Relaxed crystal structures

Fe2VO4 (C2/m), relaxed in r2SCAN+U:
{"group": "C2/m", "cell": {"a": 10.407, "b": 5.914, "c": 5.937, "beta": 124.58}, "sites": [["Fe", "4e", 0.25, 0.25, 0], ["Fe", "4i", 0.3673, 0, 0.6186], ["V", "2a", 0, 0, 0], ["V", "2c", 0, 0, 0.5], ["O", "4i", 0.2311, 0, 0.2337], ["O", "4i", 0.2415, 0, 0.7547], ["O", "8j", 0.0021, 0.2329, 0.257]]}

V9O10 (P-1), relaxed in r2SCAN+U:
{"group": "P-1", "cell": {"a": 5.259, "b": 6.062, "c": 6.744, "alpha": 78, "beta": 81.85, "gamma": 107.43}, "sites": [["V", "1c", 0, 0.5, 0], ["V", "2i", 0.8064, 0.1009, 0.3824], ["V", "2i", 0.5988, 0.1898, 0.8019], ["V", "2i", 0.3729, 0.2926, 0.1989], ["V", "2i", 0.2038, 0.3927, 0.5994], ["O", "2i", 0.3305, 0.3783, 0.8892], ["O", "2i", 0.6671, 0.168, 0.1038], ["O", "2i", 0.1051, 0.9502, 0.3189], ["O", "2i", 0.0939, 0.4519, 0.3008], ["O", "2i", 0.4992, 0.7572, 0.5074]]}

LiV4O5 (P-1), relaxed in r2SCAN+U:
{"group": "P-1", "cell": {"a": 4.209, "b": 5.14, "c": 5.213, "alpha": 81.2, "beta": 66.82, "gamma": 66.15}, "sites": [["Li", "1a", 0, 0, 0], ["V", "2i", 0.2213, 0.3956, 0.1922], ["V", "2i", 0.4071, 0.8045, 0.3958], ["O", "1d", 0.5, 0, 0], ["O", "2i", 0.0926, 0.205, 0.5952], ["O", "2i", 0.2875, 0.5994, 0.7954]]}

V8O9 (P-1), relaxed in r2SCAN+U:
{"group": "P-1", "cell": {"a": 5.245, "b": 5.233, "c": 6.732, "alpha": 96.96, "beta": 105.99, "gamma": 79.64}, "sites": [["V", "2i", 0.5548, 0.1087, 0.21], ["V", "2i", 0.1072, 0.2182, 0.4213], ["V", "2i", 0.6743, 0.3251, 0.6662], ["V", "2i", 0.2114, 0.4465, 0.8847], ["O", "1f", 0.5, 0, 0.5], ["O", "2i", 0.0662, 0.1217, 0.699], ["O", "2i", 0.5893, 0.2405, 0.9389], ["O", "2i", 0.1761, 0.3515, 0.1604], ["O", "2i", 0.7282, 0.4473, 0.3859]]}

Mg4V5O9 (C2/m), relaxed in r2SCAN+U:
{"group": "C2/m", "cell": {"a": 12.823, "b": 4.298, "c": 6.702, "beta": 107.77}, "sites": [["V", "2a", 0, 0, 0], ["V", "4i", 0.5568, 0, 0.3398], ["V", "4i", 0.1107, 0, 0.6691], ["Mg", "4i", 0.667, 0, 0.0038], ["Mg", "4i", 0.2228, 0, 0.3338], ["O", "2b", 0, 0.5, 0], ["O", "4i", 0.0596, 0, 0.3345], ["O", "4i", 0.6151, 0, 0.6785], ["O", "4i", 0.1709, 0, 0.0086], ["O", "4i", 0.7227, 0, 0.3355]]}

Fe2VO4 (Cmmm), relaxed in r2SCAN+U:
{"group": "Cmmm", "cell": {"a": 6.432, "b": 8.09, "c": 3.063}, "sites": [["V", "2a", 0, 0, 0], ["Fe", "4f", 0.25, 0.25, 0.5], ["O", "4h", 0.2027, 0, 0.5], ["O", "4i", 0, 0.227, 0]]}
